Relaxed structures: HfZrCuSi4

Films of HfZrCuSi4 with (001) faces were cut to different thicknesses. Each has the bulk's composition, and bare surfaces. Indices refer to the conventional cell of the ordered crystal (Cmcm). The in-plane lattice was held at the bulk's, and all atoms relaxed.

HfZrCuSi4 (Cmcm), relaxed in PBEsol:
{"group": "Cmcm", "cell": {"a": 3.661, "b": 32.265, "c": 3.654}, "sites": [["Cu", "4c", 0, 0.25, 0.25], ["Hf", "4c", 0, 0.0458, 0.75], ["Si", "4c", 0, 0.1113, 0.25], ["Si", "4c", 0, 0.2028, 0.75], ["Si", "4c", 0, 0.3888, 0.25], ["Si", "4c", 0, 0.4751, 0.75], ["Zr", "4c", 0, 0.324, 0.75]]}

The (001) surface of HfZrCuSi4 (Cmcm), 3.7 Å film, relaxed in r2SCAN:
14
Lattice="16.4888 0.022 0 -0.4142 3.6508 0 0 0 14.8271" pbc="T T F"
Si 8.223 0.933 6.078
Si 16.022 1.818 6.239
Zr 6.129 2.544 6.388
Si 3.401 2.235 6.474
Cu 9.222 2.895 6.515
Hf 1.621 0.184 7.102
Si 11.485 3.152 7.302
Si 4.59 0.521 7.525
Hf 14.454 3.489 7.725
Cu 6.852 0.777 8.312
Zr 9.946 1.128 8.439
Si 12.674 1.438 8.353
Si 0.052 1.855 8.588
Si 7.852 2.74 8.749

The (001) surface of HfZrCuSi4 (Cmcm), 3.7 Å film, relaxed in PBEsol:
14
Lattice="16.2358 -0.0001 0 -0.4127 3.6376 0 0 0 14.8271" pbc="T T F"
Si 8.12 0.921 6.103
Si 15.693 1.781 6.26
Si 3.321 2.219 6.337
Zr 6.029 2.526 6.35
Cu 9.121 2.877 6.549
Hf 1.578 0.179 6.997
Si 4.479 0.508 7.446
Si 11.344 3.129 7.381
Hf 14.245 3.458 7.831
Cu 6.702 0.76 8.278
Zr 9.794 1.111 8.477
Si 12.502 1.418 8.49
Si 0.13 1.857 8.567
Si 7.703 2.716 8.724

The (001) surface of HfZrCuSi4 (Cmcm), 5.5 Å film, relaxed in r2SCAN:
21
Lattice="16.4888 0.022 0 -0.4142 3.6508 0 0 0 16.6542" pbc="T T F"
Si 15.569 1.767 6.382
Zr 10.538 1.196 6.459
Hf 1.323 0.15 6.571
Si 6.909 0.784 6.554
Si 3.18 2.21 6.645
Cu 8.064 2.764 6.598
Si 12.302 3.245 6.613
Si 3.481 0.395 8.327
Cu 8.419 0.955 8.327
Si 12.598 1.429 8.327
Si 0.384 1.893 8.327
Zr 5.413 2.463 8.327
Si 9.873 2.969 8.327
Hf 14.494 3.493 8.327
Si 3.18 2.21 10.009
Si 12.302 3.245 10.041
Hf 1.323 0.15 10.083
Si 6.909 0.784 10.1
Cu 8.064 2.764 10.056
Zr 10.538 1.196 10.195
Si 15.569 1.767 10.272

The (001) surface of HfZrCuSi4 (Cmcm), 5.5 Å film, relaxed in PBEsol:
21
Lattice="16.2358 -0.0001 0 -0.4127 3.6376 0 0 0 16.6542" pbc="T T F"
Si 15.306 1.737 6.402
Hf 1.304 0.148 6.535
Zr 10.377 1.177 6.477
Si 6.73 0.764 6.551
Si 3.136 2.198 6.625
Cu 7.912 2.74 6.6
Si 12.164 3.222 6.6
Si 3.411 0.387 8.327
Cu 8.244 0.935 8.327
Si 12.427 1.41 8.327
Si 0.465 1.895 8.327
Zr 5.333 2.447 8.327
Si 9.719 2.945 8.327
Hf 14.313 3.466 8.327
Si 3.136 2.198 10.029
Hf 1.304 0.148 10.119
Si 6.73 0.764 10.103
Cu 7.912 2.74 10.055
Si 12.164 3.222 10.054
Zr 10.377 1.177 10.177
Si 15.306 1.737 10.252

The (001) surface of HfZrCuSi4 (Cmcm), 7.3 Å film, relaxed in r2SCAN:
28
Lattice="16.4888 0.022 0 -0.4142 3.6508 0 0 0 18.4812" pbc="T T F"
Si 7.107 0.806 6.364
Si 15.687 1.78 6.412
Hf 1.38 0.157 6.55
Si 3.247 2.217 6.518
Cu 8.146 2.773 6.633
Zr 10.548 1.197 6.663
Si 12.366 3.252 6.741
Si 3.57 0.405 8.148
Zr 5.516 2.475 8.054
Si 0.564 1.913 8.348
Hf 14.604 3.506 8.286
Cu 8.238 0.935 8.416
Si 12.642 1.434 8.38
Si 9.631 2.942 8.477
Si 6.444 0.731 10.004
Si 15.511 1.76 10.133
Si 3.433 2.238 10.101
Cu 7.837 2.738 10.065
Hf 1.47 0.167 10.195
Si 12.504 3.268 10.334
Zr 10.558 1.198 10.427
Si 3.709 0.421 11.74
Cu 7.929 0.9 11.848
Zr 5.527 2.476 11.818
Hf 14.694 3.516 11.932
Si 12.828 1.455 11.963
Si 0.388 1.893 12.069
Si 8.967 2.866 12.117

The (001) surface of HfZrCuSi4 (Cmcm), 7.3 Å film, relaxed in PBEsol:
28
Lattice="16.2358 -0.0001 0 -0.4127 3.6376 0 0 0 18.4812" pbc="T T F"
Si 6.94 0.787 6.385
Si 15.39 1.746 6.424
Hf 1.344 0.152 6.541
Si 3.198 2.205 6.526
Zr 10.378 1.178 6.649
Cu 8.01 2.751 6.623
Si 12.189 3.225 6.731
Zr 5.432 2.459 8.082
Si 3.509 0.398 8.171
Si 0.578 1.908 8.34
Hf 14.386 3.474 8.304
Cu 8.105 0.92 8.412
Si 12.445 1.412 8.388
Si 9.514 2.922 8.465
Si 6.309 0.716 10.016
Si 15.245 1.73 10.142
Si 3.378 2.225 10.094
Cu 7.718 2.718 10.069
Hf 1.437 0.163 10.178
Si 12.314 3.239 10.31
Zr 10.391 1.179 10.399
Si 3.634 0.412 11.75
Zr 5.445 2.46 11.832
Cu 7.813 0.886 11.858
Hf 14.479 3.485 11.941
Si 12.625 1.432 11.955
Si 0.433 1.891 12.057
Si 8.884 2.85 12.097

The (001) surface of HfZrCuSi4 (Cmcm), 9.1 Å film, relaxed in r2SCAN:
35
Lattice="16.4888 0.022 0 -0.4142 3.6508 0 0 0 20.3083" pbc="T T F"
Si 6.939 0.787 6.379
Si 15.697 1.781 6.382
Zr 10.504 1.192 6.537
Cu 8.018 2.759 6.5
Hf 1.421 0.161 6.605
Si 3.276 2.221 6.62
Si 12.35 3.25 6.62
Zr 5.505 2.473 8.239
Si 3.58 0.406 8.28
Si 12.614 1.431 8.276
Si 9.508 2.928 8.295
Hf 14.545 3.499 8.26
Cu 8.156 0.925 8.398
Si 0.491 1.905 8.356
Hf 1.455 0.165 10.154
Si 6.591 0.748 10.154
Zr 10.525 1.194 10.154
Si 15.42 1.75 10.154
Si 3.393 2.234 10.154
Cu 7.946 2.751 10.154
Si 12.421 3.258 10.154
Cu 8.156 0.925 11.911
Si 3.58 0.406 12.028
Si 12.614 1.431 12.032
Si 0.491 1.905 11.953
Si 9.508 2.928 12.014
Hf 14.545 3.499 12.049
Zr 5.505 2.473 12.07
Hf 1.421 0.161 13.703
Si 3.276 2.221 13.689
Si 12.35 3.25 13.688
Zr 10.504 1.192 13.772
Cu 8.018 2.759 13.808
Si 6.939 0.787 13.929
Si 15.697 1.781 13.927

The (001) surface of HfZrCuSi4 (Cmcm), 9.1 Å film, relaxed in PBEsol:
35
Lattice="16.2358 -0.0001 0 -0.4127 3.6376 0 0 0 20.3083" pbc="T T F"
Si 6.768 0.768 6.412
Si 15.408 1.748 6.396
Zr 10.339 1.173 6.535
Cu 7.882 2.736 6.514
Hf 1.39 0.158 6.59
Si 3.229 2.209 6.615
Si 12.178 3.224 6.616
Si 3.52 0.399 8.29
Si 12.426 1.41 8.284
Si 0.523 1.902 8.349
Zr 5.425 2.458 8.257
Si 9.401 2.909 8.3
Hf 14.337 3.469 8.278
Cu 8.034 0.912 8.398
Hf 1.425 0.162 10.154
Si 6.46 0.733 10.154
Zr 10.363 1.176 10.154
Si 15.169 1.721 10.154
Si 3.339 2.221 10.154
Cu 7.823 2.73 10.154
Si 12.234 3.23 10.154
Cu 8.034 0.912 11.91
Si 3.52 0.399 12.018
Si 12.426 1.41 12.024
Si 0.523 1.902 11.96
Si 9.401 2.909 12.009
Hf 14.337 3.469 12.03
Zr 5.425 2.458 12.051
Hf 1.39 0.158 13.719
Si 3.229 2.209 13.694
Si 12.178 3.224 13.692
Zr 10.339 1.173 13.773
Cu 7.882 2.736 13.794
Si 6.768 0.768 13.896
Si 15.408 1.748 13.913
